Relaxed structures: Fm-3m Au(100) on I-42d AgAlSe2(110)

16 cells of Au(100) on 3 of AgAlSe2(110), with [010] along [1-10]; the film is strained by +2.8% and −0.8% in the plane and −1.7% along its normal. The learned potential PET-MAD placed the film on the substrate, for up to three pairs of terminations. DFT then relaxed up to 6 Å on each side of the interface, with the rest of the substrate held and the rest of the film rigid, and the same atoms of each slab alone.

The interface (Ag27Al27Au96Se54), relaxed in r2SCAN+rVV10:
204
Lattice="5.186 6.6733 0 -15.4736 6.6733 0 0 0 43.2" pbc="T T F"
Se 0.319 2.667 6.748
Se -8.268 9.34 6.748
Se -1.382 9.34 6.748
Se -11.172 5.794 7.42
Se -4.285 5.794 7.42
Se 2.602 5.794 7.42
Ag -0.283 0.434 7.858
Al -4.797 3.531 7.897
Al 2.09 3.531 7.897
Ag -8.87 7.108 7.858
Ag -1.983 7.108 7.858
Al -6.497 10.205 7.897
Ag -7.41 3.204 9.159
Ag -0.524 3.204 9.159
Ag -9.111 9.877 9.159
Se -3.205 2.456 9.285
Se -11.792 9.13 9.285
Se -4.906 9.13 9.285
Al -12.052 6.742 9.405
Al -5.165 6.742 9.405
Al 1.721 6.742 9.405
Se -7.397 5.883 9.63
Se -0.511 5.883 9.63
Se -9.098 12.556 9.63
Se -10.882 5.981 11.375
Se -3.995 5.981 11.375
Se 2.892 5.981 11.375
Ag -4.302 3.347 11.533
Ag 2.584 3.347 11.533
Al -8.601 6.665 11.535
Al -1.714 6.665 11.535
Al 5.172 6.665 11.535
Ag -6.003 10.02 11.533
Se 0.114 2.384 11.649
Se -8.473 9.058 11.649
Se -1.586 9.058 11.649
Se -7.608 5.718 13.483
Se -0.722 5.717 13.483
Se -9.309 12.391 13.483
Al -7.737 3.337 13.637
Al -0.85 3.337 13.637
Ag -12.03 6.673 13.637
Ag -5.144 6.673 13.637
Ag 1.743 6.673 13.637
Al -9.437 10.01 13.637
Se -3.126 2.624 13.791
Se -11.713 9.297 13.791
Se -4.826 9.297 13.791
Se 0.318 2.624 15.596
Se -8.269 9.297 15.596
Se -1.383 9.297 15.596
Ag 0 0 15.75
Al -4.293 3.337 15.75
Al 2.593 3.337 15.75
Ag -8.587 6.673 15.75
Ag -1.7 6.673 15.75
Al -5.994 10.01 15.75
Se -11.052 5.718 15.904
Se -4.165 5.718 15.904
Se 2.722 5.717 15.904
Se -3.315 2.381 17.709
Se -11.902 9.054 17.709
Se -5.015 9.054 17.709
Ag -7.737 3.337 17.863
Ag -0.85 3.337 17.863
Al -12.03 6.673 17.863
Al -5.144 6.673 17.863
Al 1.743 6.673 17.863
Ag -9.437 10.01 17.863
Se -7.419 5.961 18.017
Se -0.533 5.961 18.017
Se -9.12 12.634 18.017
Se -10.808 5.879 19.758
Se 2.916 5.959 19.818
Se -3.994 6.047 19.869
Al -1.705 6.749 19.94
Ag -4.154 3.423 20.025
Al -15.468 6.672 19.981
Al -8.571 6.705 19.987
Ag -12.805 10.006 20.026
Se 0.195 2.38 20.073
Se -8.441 9.088 20.098
Se -1.467 9.113 20.075
Ag -5.923 9.907 20.066
Ag -12.151 6.789 21.766
Se -0.809 5.765 21.919
Al -7.715 3.339 22.005
Al -0.827 3.369 21.98
Se -7.641 5.734 21.996
Se -9.378 12.428 21.999
Ag 1.68 6.57 22.093
Al -9.392 10.017 22.101
Se -3.039 2.517 22.245
Ag -5.159 6.543 22.297
Se -4.758 9.223 22.304
Se -11.653 9.295 22.282
Se -8.091 8.955 23.797
Se 0.397 3.061 23.988
Se -1.283 9.396 23.966
Al -4.147 3.403 24.188
Se -3.58 5.784 24.226
Se -11.495 5.886 24.181
Al -6.033 10.166 24.15
Se 3.061 5.774 24.26
Ag -14.881 7.158 24.313
Ag -8.72 5.448 24.427
Ag -0.181 6.73 24.395
Al -12.571 10.069 24.372
Au -3.766 1.725 26.149
Au -10.677 9.484 26.203
Au -0.882 2.033 26.348
Au -7.149 4.017 26.301
Au 1.524 5.557 26.336
Au -13.186 5.962 26.254
Au -4.532 7.305 26.262
Au -7.821 9.756 26.307
Au -4.76 10.084 26.262
Au -1.22 4.911 26.409
Au -10.231 6.623 26.411
Au -7.329 6.866 26.405
Au -13.338 8.831 26.428
Au -10.789 12.353 26.381
Au -4.158 4.455 26.517
Au -1.605 7.756 26.514
Au 0.466 3.626 28.325
Au 3.012 7.002 28.327
Au -14.729 7.314 28.344
Au -6.063 8.568 28.33
Au -12.204 10.751 28.332
Au -6.39 11.444 28.301
Au -5.441 2.782 28.375
Au -2.463 3.183 28.407
Au -8.689 5.214 28.353
Au -5.782 5.675 28.439
Au 0.091 6.557 28.439
Au -9.01 8.176 28.372
Au -3.177 9.013 28.412
Au -9.285 11.064 28.358
Au -2.855 6.111 28.457
Au -11.836 7.679 28.48
Au -0.861 1.915 30.387
Au -7.059 4.011 30.415
Au -4.12 4.411 30.4
Au -1.195 4.826 30.417
Au 1.708 5.281 30.389
Au -13.168 6.06 30.413
Au -10.233 6.466 30.409
Au -7.369 6.933 30.407
Au -4.469 7.354 30.417
Au -1.518 7.772 30.42
Au 1.394 8.189 30.388
Au -13.469 9.012 30.372
Au -10.583 9.453 30.402
Au -7.672 9.824 30.37
Au -4.783 10.255 30.386
Au -10.873 12.351 30.381
Au -5.422 2.752 32.416
Au -2.515 3.169 32.416
Au 0.391 3.586 32.416
Au -8.642 5.254 32.416
Au -5.735 5.671 32.416
Au -2.829 6.088 32.416
Au 0.078 6.505 32.416
Au 2.984 6.922 32.416
Au -14.769 7.34 32.416
Au -11.862 7.756 32.416
Au -8.956 8.174 32.416
Au -6.049 8.591 32.416
Au -3.142 9.008 32.416
Au -12.176 10.676 32.416
Au -9.269 11.093 32.416
Au -6.363 11.51 32.416
Au -0.909 1.91 34.448
Au -7.036 3.995 34.448
Au -4.129 4.412 34.448
Au -1.223 4.829 34.448
Au 1.684 5.247 34.448
Au -13.163 6.081 34.448
Au -10.256 6.498 34.448
Au -7.349 6.915 34.448
Au -4.443 7.332 34.448
Au -1.536 7.749 34.448
Au 1.37 8.166 34.448
Au -13.476 9 34.448
Au -10.57 9.417 34.448
Au -7.663 9.834 34.448
Au -4.756 10.252 34.448
Au -10.883 12.337 34.448
Au -5.424 2.746 36.447
Au -2.517 3.163 36.447
Au 0.389 3.58 36.447
Au -8.644 5.248 36.447
Au -5.737 5.666 36.447
Au -2.831 6.083 36.447
Au 0.076 6.5 36.447
Au 2.983 6.917 36.447
Au -14.771 7.334 36.447
Au -11.864 7.751 36.447
Au -8.957 8.168 36.447
Au -6.051 8.585 36.447
Au -3.144 9.002 36.447
Au -12.178 10.671 36.447
Au -9.271 11.088 36.447
Au -6.364 11.505 36.447

The strained slab of Fm-3m Au(100) alone (Au96), relaxed in r2SCAN+rVV10:
96
Lattice="5.186 6.6733 0 -15.4736 6.6733 0 0 0 24" pbc="T T F"
Au -0.896 1.926 6.958
Au -7.02 4.011 6.959
Au -4.114 4.428 6.959
Au -1.207 4.845 6.96
Au 1.699 5.264 6.959
Au -13.146 6.098 6.96
Au -10.24 6.514 6.96
Au -7.332 6.939 6.962
Au -4.425 7.35 6.958
Au -1.518 7.765 6.958
Au 1.386 8.183 6.959
Au -13.462 9.017 6.96
Au -10.553 9.433 6.959
Au -7.647 9.854 6.96
Au -4.739 10.271 6.96
Au -10.87 12.355 6.959
Au -5.416 2.757 8.962
Au -2.51 3.174 8.962
Au 0.397 3.591 8.962
Au -8.634 5.261 8.961
Au -5.729 5.676 8.959
Au -2.824 6.095 8.96
Au 0.083 6.509 8.962
Au 2.988 6.927 8.963
Au -14.765 7.345 8.959
Au -11.858 7.762 8.962
Au -8.952 8.18 8.962
Au -6.043 8.595 8.959
Au -3.136 9.014 8.961
Au -12.17 10.681 8.96
Au -9.264 11.098 8.961
Au -6.355 11.515 8.962
Au -0.904 1.921 10.991
Au -7.032 4.008 10.992
Au -4.125 4.426 10.99
Au -1.22 4.841 10.99
Au 1.69 5.259 10.992
Au -13.158 6.095 10.99
Au -10.253 6.51 10.991
Au -7.345 6.929 10.99
Au -4.438 7.345 10.99
Au -1.531 7.761 10.99
Au 1.375 8.179 10.991
Au -13.471 9.014 10.992
Au -10.564 9.43 10.991
Au -7.658 9.848 10.99
Au -4.752 10.263 10.99
Au -10.878 12.349 10.99
Au -5.423 2.755 13.01
Au -2.516 3.172 13.01
Au 0.39 3.589 13.01
Au -8.643 5.257 13.01
Au -5.736 5.674 13.01
Au -2.83 6.091 13.01
Au 0.077 6.508 13.01
Au 2.983 6.925 13.01
Au -14.77 7.343 13.01
Au -11.863 7.76 13.01
Au -8.957 8.177 13.01
Au -6.05 8.594 13.01
Au -3.143 9.011 13.01
Au -12.177 10.679 13.01
Au -9.27 11.096 13.01
Au -6.364 11.513 13.01
Au -0.91 1.913 15.042
Au -7.037 3.998 15.042
Au -4.13 4.415 15.042
Au -1.224 4.832 15.042
Au 1.683 5.25 15.042
Au -13.164 6.084 15.042
Au -10.257 6.501 15.042
Au -7.351 6.918 15.042
Au -4.444 7.335 15.042
Au -1.537 7.752 15.042
Au 1.369 8.169 15.042
Au -13.477 9.003 15.042
Au -10.571 9.42 15.042
Au -7.664 9.838 15.042
Au -4.757 10.255 15.042
Au -10.884 12.34 15.042
Au -5.425 2.749 17.042
Au -2.518 3.166 17.042
Au 0.388 3.583 17.042
Au -8.645 5.252 17.042
Au -5.738 5.669 17.042
Au -2.832 6.086 17.042
Au 0.075 6.503 17.042
Au 2.982 6.92 17.042
Au -14.772 7.337 17.042
Au -11.865 7.754 17.042
Au -8.958 8.171 17.042
Au -6.052 8.588 17.042
Au -3.145 9.005 17.042
Au -12.179 10.674 17.042
Au -9.272 11.091 17.042
Au -6.365 11.508 17.042
